Relaxed point defects in CdMg3S4 (Cmmm)

Each is one defect in a periodic cell, named by the atoms that it adds and removes. Nearby atoms may have rearranged, and its site needn't be the most stable one. Unless it was free, the lattice is the bulk crystal's, which may come from another functional.

P in place of one S atom (Cd6Mg18PS23, charge +1, atomic moments summing to 1.1 μB), relaxed in r2SCAN+rVV10:
48
Lattice="-5.2616 3.7201 -7.4378 5.2616 3.7201 -7.4378 0 -7.4401 -7.4378" pbc="T T T"
Cd 0.019 -0.077 -18.545
S -0.013 1.918 -16.782
Mg -2.615 -1.876 -16.738
S 0.016 -1.944 -16.719
Mg 2.638 -1.876 -16.731
S 0.006 5.54 -16.712
S 2.621 -3.711 -14.855
S -2.695 -0.025 -14.872
Cd -0.004 0.004 -14.88
S 2.682 0.003 -14.88
Mg 0 3.725 -14.892
Mg -2.55 -1.921 -13.048
S 0.011 -1.926 -13.022
P -5.238 -1.84 -12.998
Mg 2.571 -1.813 -12.991
Mg -2.638 1.854 -13.026
S -0.018 1.944 -13.039
Mg 2.618 1.868 -13.023
S 0.004 5.502 -13.016
S -2.569 -3.744 -11.156
Mg 0.014 -3.713 -11.17
S 2.609 -3.714 -11.159
S -2.722 -0.036 -11.194
Cd -0.023 0.033 -11.182
S -2.588 3.708 -11.162
Mg 0.007 3.715 -11.152
S 2.597 3.716 -11.159
S 2.657 0.024 -11.147
Mg 5.206 0.091 -11.087
S -0.004 -1.892 -9.351
S 0.002 -5.493 -9.261
Mg -2.634 -1.859 -9.313
Mg 2.618 -1.851 -9.305
Mg -2.627 1.856 -9.301
S 0.003 1.934 -9.3
Mg 2.631 1.864 -9.295
Mg -0.012 -3.6 -7.549
S -2.678 -0.009 -7.454
S -2.541 3.689 -7.46
Cd 0 0.004 -7.443
S 2.676 -0.007 -7.442
Cd -5.215 3.699 -7.447
Mg 0.019 3.709 -7.421
S -0.004 -1.973 -5.588
Mg -2.613 1.839 -5.587
Mg 2.64 1.846 -5.579
S 0.021 1.916 -5.569
Cd 0.005 0.003 -3.722

P in place of one S atom (Cd6Mg18PS23, charge +3), loosely relaxed in r2SCAN+rVV10:
48
Lattice="-5.2616 3.7201 -7.4378 5.2616 3.7201 -7.4378 0 -7.4401 -7.4378" pbc="T T T"
Cd -0.074 0.042 -18.623
S -0.177 -2.115 -16.72
Mg 2.662 -1.895 -16.717
S -0.011 1.912 -16.739
S 2.617 -3.708 -14.875
Cd -0.055 0.014 -14.881
S 2.606 -0.029 -14.889
S -2.702 0.121 -14.795
Mg 0.041 3.697 -14.833
S -0.173 -2.021 -13.158
S -5.174 -1.832 -13.118
Mg 2.606 -1.819 -13.075
Mg -2.598 1.811 -12.991
Mg 2.642 1.828 -12.971
S 0.005 1.882 -12.998
S 0.072 5.512 -12.974
Mg -2.666 -1.723 -12.881
Mg -0.147 -3.697 -11.251
S 2.545 -3.608 -11.292
S -2.689 -3.784 -11.188
Cd 0.067 -0.102 -11.208
S 2.741 -0.022 -11.165
Mg 0.123 3.582 -11.204
Mg -5.221 -0.025 -11.143
S -2.648 -0.028 -11.11
S 2.608 3.63 -11.042
S -2.494 3.733 -11.005
S -0.142 -5.507 -9.321
Mg 2.094 -4.796 -9.326
S 0.011 -1.984 -9.317
Mg -2.641 -1.904 -9.273
Mg -2.482 1.584 -9.273
S 0.098 1.788 -9.311
Mg 2.653 -1.694 -9.243
S -5.087 1.817 -9.21
Mg 2.695 1.803 -9.246
P -2.053 4.295 -8.951
Mg -0.095 -3.67 -7.376
Cd 0.045 -0.085 -7.415
S -2.639 -0.011 -7.354
Mg 0.179 3.5 -7.432
Cd 5.237 3.692 -7.439
S 2.721 0.038 -7.31
S -0.06 1.89 -5.566
Mg 2.668 1.941 -5.584
S 0.041 -1.933 -5.5
Mg -2.624 1.632 -5.357
Cd 0.006 -0.034 -3.671

P in place of one S atom (Cd6Mg18PS23, charge +2, atomic moments summing to 0.5 μB), relaxed in r2SCAN+rVV10:
48
Lattice="-5.2616 3.7201 -7.4378 5.2616 3.7201 -7.4378 0 -7.4401 -7.4378" pbc="T T T"
Cd 0.004 -0.012 -18.499
Mg -0.034 3.747 -18.197
Mg -2.602 -1.887 -16.776
Mg 2.617 -1.884 -16.771
S 0.015 -1.981 -16.744
S 0.004 1.903 -16.641
S 0.008 5.556 -16.64
Mg -0.001 -3.704 -14.862
S -2.637 -0.038 -14.928
Cd 0.013 -0.036 -14.874
S 2.675 -0.044 -14.898
S -2.646 -3.673 -14.848
S 2.655 -3.672 -14.835
Mg 0.003 3.743 -14.808
S 0.011 -1.941 -13.019
Mg -2.495 -1.822 -13.027
Mg 2.505 -1.815 -12.98
Mg -2.586 1.786 -13.039
Mg 2.583 1.793 -13.024
S -0.011 1.947 -13.01
S 0.002 5.57 -12.996
S -2.641 -3.676 -11.193
Mg 0.001 -3.717 -11.216
S 2.646 -3.682 -11.189
Cd -0.014 0.075 -11.155
S -2.658 3.666 -11.202
Mg 0.006 3.731 -11.184
S 2.652 3.669 -11.196
S -2.673 -0.026 -11.135
S 2.637 0.014 -11.105
S -0.004 -5.51 -9.401
S 0.009 -1.875 -9.369
Mg -2.621 -1.858 -9.293
Mg 2.633 -1.854 -9.291
Mg -2.627 1.883 -9.269
Mg 2.615 1.889 -9.264
S -0.016 2.006 -9.301
Mg 0.035 -3.696 -7.826
Cd 0.001 0.07 -7.535
Cd 0.005 -7.345 -7.424
S -2.619 -0.038 -7.403
S 2.618 -0.031 -7.402
P -0.008 -4.774 -5.562
S 0.017 -2.515 -5.59
Mg -2.629 1.86 -5.58
S 0.006 1.905 -5.608
Mg 2.636 1.861 -5.58
Cd 0 -0.014 -3.722

P in place of one S atom (Cd12Mg36PS47, charge -1), relaxed in r2SCAN+rVV10:
96
Lattice="10.5232 -7.4401 0 -10.5232 -7.4401 0 0 -7.4401 -11.1566" pbc="T T T"
S -2.686 -14.877 -11.153
S 2.686 -14.877 -11.154
Cd -5.264 -11.16 -11.154
S -2.591 -11.165 -11.152
S 2.591 -11.165 -11.152
Cd 5.264 -11.16 -11.154
Cd 0 -22.248 -11.087
Mg 0 -18.637 -11.136
Cd 0 -14.882 -11.149
Mg 0 -11.157 -11.145
P 0 -20.427 -9.294
S 0 -16.795 -9.294
S -5.256 -16.672 -9.295
Mg -2.628 -16.749 -9.295
Mg 2.628 -16.749 -9.295
S 5.256 -16.672 -9.295
S -5.271 -13.09 -9.295
S 5.271 -13.09 -9.295
Mg -7.946 -13.032 -9.294
Mg -2.636 -13.02 -9.295
S 0 -12.96 -9.294
Mg 2.636 -13.02 -9.295
Mg 7.945 -13.032 -9.295
S 0 -9.429 -9.295
Mg -2.619 -9.287 -9.295
Mg 2.619 -9.287 -9.295
Mg 0 -18.637 -7.452
Cd 0 -7.367 -7.502
Mg -5.26 -14.882 -7.433
S -2.686 -14.877 -7.436
Cd 0 -14.882 -7.438
S 2.686 -14.877 -7.437
Mg 5.259 -14.882 -7.433
Cd -5.264 -11.16 -7.435
S -2.592 -11.165 -7.438
Mg 0 -11.156 -7.444
S 2.592 -11.165 -7.437
Cd 5.264 -11.16 -7.435
S -7.924 -11.14 -7.41
S 7.923 -11.14 -7.411
S -2.723 -7.464 -7.409
S 2.723 -7.464 -7.409
S 0 -16.806 -5.575
S -5.262 -13.088 -5.568
S 5.262 -13.088 -5.568
Mg -2.632 -13.017 -5.58
Mg 2.632 -13.017 -5.58
S 0 -12.942 -5.594
Mg -7.891 -9.3 -5.573
Mg -2.632 -9.292 -5.583
S 0 -9.337 -5.608
Mg 2.632 -9.292 -5.583
Mg 7.891 -9.3 -5.573
S -5.268 -9.23 -5.564
S 5.268 -9.23 -5.564
Mg -2.62 -5.581 -5.58
Mg 2.62 -5.581 -5.58
S 0 -5.489 -5.514
S -2.68 -14.874 -3.725
Cd 0 -14.879 -3.715
S 2.68 -14.874 -3.726
S -7.944 -11.153 -3.701
Cd -5.262 -11.158 -3.716
S -2.579 -11.153 -3.732
S 2.579 -11.154 -3.732
Cd 5.262 -11.158 -3.716
S 7.944 -11.152 -3.701
Mg 0 -11.14 -3.74
Mg -5.262 -7.439 -3.717
S -2.681 -7.434 -3.707
Cd 0 -7.438 -3.717
S 2.681 -7.433 -3.707
Mg 5.262 -7.439 -3.717
Mg 0 -3.7 -3.691
Mg -2.621 -13.022 -1.853
Mg 2.62 -13.021 -1.853
S 0 -12.93 -1.918
S 0 -9.366 -1.856
Mg -2.632 -9.301 -1.86
Mg 2.632 -9.301 -1.86
S -5.256 -9.23 -1.868
S 5.255 -9.229 -1.868
S -5.261 -5.648 -1.865
Mg -2.631 -5.576 -1.853
Mg 2.631 -5.576 -1.853
S 5.262 -5.648 -1.865
Mg -7.892 -9.292 -1.849
Mg 7.892 -9.292 -1.85
S 0 -5.503 -1.838
S 0 -1.897 -1.825
S -2.6 -11.141 -0.023
S 2.6 -11.141 -0.022
S -7.8 -7.464 -0.024
S 7.8 -7.464 -0.023
Mg -5.26 -7.442 0.001
Mg 5.26 -7.442 0.001

P in place of one S atom (Cd12Mg36PS47, atomic moments summing to 0.6 μB), relaxed in r2SCAN+rVV10:
96
Lattice="10.5232 -7.4401 0 -10.5232 -7.4401 0 0 -7.4401 -11.1566" pbc="T T T"
S -2.577 -18.597 -11.15
Mg -5.254 -14.891 -11.154
Mg 5.259 -14.889 -11.15
Cd -5.26 -11.163 -11.154
S -2.584 -11.173 -11.155
Cd 5.266 -11.164 -11.15
Cd 0.009 -7.48 -11.101
P 0 -20.454 -9.285
S -0.001 -16.777 -9.296
S -5.263 -16.678 -9.292
Mg -2.64 -16.743 -9.292
Mg 2.639 -16.742 -9.293
S 5.261 -16.679 -9.293
S -5.271 -13.095 -9.296
S 5.271 -13.094 -9.292
Mg -7.899 -13.031 -9.307
Mg -2.638 -13.028 -9.293
S 0 -12.968 -9.293
Mg 2.638 -13.026 -9.294
Mg 7.898 -13.036 -9.276
S 0 -9.455 -9.29
Mg -2.63 -9.313 -9.293
Mg 2.63 -9.312 -9.296
Cd -0.005 -7.497 -7.468
Mg -0.009 -18.536 -7.448
Mg -5.26 -14.887 -7.437
S -2.68 -14.885 -7.431
Cd 0 -14.872 -7.425
S 2.681 -14.882 -7.432
Mg 5.256 -14.89 -7.433
S -7.939 -11.152 -7.428
Cd -5.267 -11.165 -7.436
S -2.588 -11.174 -7.429
Mg -0.002 -11.182 -7.428
S 2.584 -11.175 -7.428
Cd 5.259 -11.162 -7.431
S 7.926 -11.144 -7.418
S -2.7 -7.465 -7.415
S 2.691 -7.459 -7.428
S 0 -16.802 -5.565
S -5.269 -13.096 -5.571
S 5.266 -13.096 -5.569
Mg -2.637 -13.027 -5.572
S 0.001 -12.954 -5.557
Mg 2.638 -13.026 -5.572
S 0.001 -9.369 -5.581
Mg -7.889 -9.302 -5.573
Mg -2.635 -9.31 -5.572
Mg 2.634 -9.306 -5.578
Mg 7.886 -9.301 -5.568
S -5.263 -9.238 -5.567
S 5.258 -9.231 -5.568
Mg -2.633 -5.585 -5.583
Mg 2.627 -5.585 -5.593
S -0.003 -5.512 -5.631
S -2.673 -14.882 -3.712
Cd 0.003 -14.878 -3.689
S 2.676 -14.881 -3.715
S -7.953 -11.17 -3.718
Cd -5.264 -11.167 -3.715
S -2.572 -11.167 -3.71
Mg 0.002 -11.162 -3.704
S 2.575 -11.167 -3.714
Cd 5.263 -11.164 -3.716
S 7.951 -11.167 -3.715
Mg -5.261 -7.448 -3.714
S -2.674 -7.442 -3.714
Cd -0.001 -7.428 -3.741
S 2.673 -7.439 -3.717
Mg 5.262 -7.445 -3.714
Mg -0.002 -3.713 -3.722
S -0.001 -9.354 -1.87
Mg -7.89 -9.308 -1.856
Mg -2.636 -9.303 -1.855
Mg 2.638 -9.3 -1.861
Mg 7.892 -9.307 -1.851
S -5.257 -9.241 -1.862
S 5.261 -9.236 -1.862
S -5.265 -5.656 -1.861
S 5.269 -5.654 -1.857
Mg -2.638 -5.585 -1.856
Mg 2.637 -5.584 -1.857
S -0.001 -5.51 -1.872
Mg -2.626 -13.03 -1.836
S 0.004 -12.952 -1.803
Mg 2.633 -13.03 -1.846
S -0.001 -1.923 -1.842
S 2.588 -11.153 -0.007
Mg 0.01 -11.082 -0.003
S -7.811 -7.467 -0.016
S 7.825 -7.466 -0.005
S -2.678 -7.445 0.001
Cd 0 -7.427 -0.003
S 2.68 -7.443 0
Mg 0.001 -3.738 -0.001
S 2.586 -3.732 0.001
